Relaxed surfaces of ZnSiP2 (I-42d)

Miller indices refer to the conventional cell with roughly a = 5.4 Å, c = 10.5 Å. A slab's termination, or an adsorbate's site, needn't be the most stable one. Unless it was free, the lattice is the bulk crystal's, which may come from another functional.

A (101) slab (24 P, 12 Si and 12 Zn atoms), relaxed in r2SCAN:
48
Lattice="5.3771 0 0 0 11.7687 0 0 0 28.2891" pbc="T T F"
P 4.517 10.481 7.215
P 0.863 0.039 7.991
Zn 2.457 4.26 8.002
Zn 5.086 8.344 7.956
P 4.051 6.204 8.21
Si 2.752 10.519 8.738
Si 0.238 4.632 8.823
P 4.152 2.941 9.235
P 1.588 8.645 9.309
Si 5.247 0.999 9.843
Si 2.783 6.88 10.022
P 3.895 11.14 10.566
P 1.37 5.266 10.661
Zn 2.748 3.408 11.136
Zn 0.028 9.338 11.079
P 1.207 1.65 11.615
P 4.006 7.549 11.786
Zn 2.596 11.671 12.395
Zn 5.373 5.767 12.467
P 1.315 9.807 13.014
P 4.024 3.937 13.061
Si 0.01 2.203 13.482
Si 2.683 8.095 13.549
P 4.152 0.418 14.09
P 1.464 6.308 14.199
Si 5.372 10.399 14.741
Si 2.699 4.523 14.807
P 1.336 2.789 15.228
P 4.003 8.687 15.275
Zn 2.685 0.959 15.822
Zn 5.285 6.824 15.894
P 1.317 10.946 16.503
P 3.895 5.076 16.674
Zn 0.059 3.318 17.153
Zn 2.717 9.156 17.211
P 4.058 1.46 17.628
P 1.207 7.354 17.723
Si 0.094 11.614 18.267
Si 2.558 5.727 18.447
P 4.277 9.85 18.98
P 1.463 3.786 19.054
Si 2.927 2.094 19.467
Si 0.063 7.976 19.551
P 1.363 0.522 20.079
Zn 5.146 2.466 20.287
P 3.552 6.687 20.298
Zn 2.397 10.151 20.333
P 1.829 8.014 21.075
